Relaxed structures from a DFT study of one Mg atom on free-standing pristine monolayer 1T-SnS2

They can include metastable forms and reference structures, such as a clean host or a free molecule. Learned potentials proposed many of the starting structures, and made any amorphous part.

A slab (MgS32Sn16), relaxed in r2SCAN+rVV10:
49
Lattice="14.6204 0 0 -7.3102 12.6617 0 0 0 17" pbc="T T F"
S 1.129 2.764 6.683
S 11.66 2.764 6.683
S 6.394 11.884 6.683
S 6.394 5.804 6.83
S 4.57 2.64 6.856
S 8.219 2.64 6.856
S -0.916 5.79 6.883
S 2.742 5.806 6.856
S 10.047 5.806 6.857
S -2.723 8.982 6.856
S 0.891 8.982 6.856
S 4.567 8.966 6.856
S 8.222 8.966 6.856
S -4.583 12.142 6.883
S -0.916 12.111 6.856
S 2.752 12.142 6.883
Sn -0.916 1.584 7.565
Sn 2.763 1.589 8.33
Sn 6.394 1.582 8.316
Sn 10.026 1.589 8.33
Sn 0.928 4.767 8.331
Sn 4.58 4.756 8.308
Sn 8.209 4.756 8.308
Sn 11.861 4.767 8.331
Sn -4.57 7.915 8.316
Sn -0.916 7.925 8.334
Sn 2.738 7.915 8.316
Sn 6.394 7.899 8.308
Sn -2.734 11.075 8.334
Sn 0.903 11.075 8.334
Sn 4.56 11.056 8.33
Sn 8.229 11.056 8.33
S 4.584 0.534 9.786
S 8.205 0.534 9.786
S 2.734 3.691 9.779
S 6.394 3.716 9.782
S 10.055 3.691 9.78
S 4.586 6.848 9.782
S 8.203 6.848 9.782
S -2.756 6.872 9.786
S 0.925 6.872 9.786
S -4.567 10.008 9.786
S -0.916 10.025 9.808
S 2.735 10.008 9.786
S 6.394 10.031 9.779
S 1.144 0.394 9.932
S 11.645 0.395 9.932
S -0.916 3.964 9.933
Mg -0.915 1.585 10.317

A slab (MgS32Sn16), relaxed in r2SCAN+rVV10:
49
Lattice="14.6204 0 0 -7.3102 12.6617 0 0 0 17" pbc="T T F"
S 4.65 2.687 6.383
S 8.213 2.687 6.382
S 6.432 5.772 6.382
S 0.891 2.666 6.489
S 11.978 2.668 6.486
S -0.878 5.787 6.495
S 2.763 5.833 6.454
S 10.1 5.834 6.45
S -2.74 9.011 6.495
S 0.982 9.01 6.498
S 4.566 9.043 6.49
S 8.297 9.042 6.486
S -4.558 12.104 6.488
S -0.879 12.141 6.453
S 2.802 12.097 6.489
S 6.432 12.157 6.621
Sn 2.863 1.655 7.846
Sn 10.001 1.655 7.847
Sn 6.432 7.837 7.847
Sn 6.432 1.6 7.887
Sn 4.6 4.774 7.887
Sn 8.264 4.773 7.885
Sn -0.878 1.665 7.973
Sn -2.715 4.785 7.951
Sn 0.957 4.785 7.954
Sn -4.526 7.921 7.951
Sn -0.879 7.936 7.967
Sn 2.769 7.922 7.955
Sn -6.309 11.072 7.972
Sn -2.689 11.101 7.953
Sn 0.933 11.101 7.954
Sn 4.553 11.072 7.979
S 6.432 3.716 9.336
S 4.65 0.556 9.382
S 8.207 0.553 9.384
S -0.879 3.723 9.443
S 2.805 3.752 9.382
S 10.059 3.759 9.382
S 4.581 6.835 9.384
S 8.282 6.836 9.382
S -2.741 6.861 9.433
S 0.983 6.86 9.436
S -4.528 10.043 9.443
S 2.767 10.041 9.447
S -0.88 10.086 9.436
S 0.954 0.553 9.536
S 11.912 0.551 9.54
S 6.432 10.044 9.54
Mg 6.435 12.159 10.618

A slab (MgS32Sn16), relaxed in r2SCAN+rVV10:
49
Lattice="14.6204 0 0 -7.3102 12.6617 0 0 0 17" pbc="T T F"
Mg -0.607 1.405 6.472
S 1.181 2.839 6.85
S 6.356 11.801 6.849
S -4.612 12.159 6.999
S 4.705 2.66 7.063
S 6.426 5.786 7.139
S 2.786 5.879 7.144
S 8.273 8.84 7.063
S 4.526 8.892 7.144
S -2.725 8.897 7.183
S 0.901 8.976 7.211
S -0.843 12.155 7.183
S 8.342 2.566 7.274
S 10.173 5.737 7.274
S -1.018 5.798 7.302
S 2.693 12.227 7.302
S 12.174 2.467 7.651
Sn 2.783 1.635 8.374
Sn 8.2 11.017 8.375
Sn 6.381 1.58 8.643
Sn 0.977 4.812 8.618
Sn 4.6 4.76 8.582
Sn -4.574 7.928 8.643
Sn 6.402 7.88 8.581
Sn 4.545 10.992 8.617
Sn -2.757 11.088 8.59
Sn 8.242 4.738 8.693
Sn 2.749 7.909 8.663
Sn -0.903 7.955 8.712
Sn 0.883 11.049 8.712
Sn 9.937 1.507 8.919
Sn -2.734 4.886 8.919
Sn 13.415 1.751 9.704
S 0.867 0.554 9.883
S 4.454 0.593 10.005
S 2.799 3.611 9.994
S 6.496 10.014 9.994
S -4.683 10.09 10.005
S 6.351 3.667 10.107
S 4.601 6.84 10.087
S 8.224 6.911 10.107
S 8.083 0.486 10.244
S 0.938 6.916 10.151
S -2.776 7.001 10.244
S -0.939 10.038 10.155
S 2.704 9.974 10.151
S 10.128 3.649 10.272
S 11.679 0.368 10.528
S -0.875 3.946 10.528
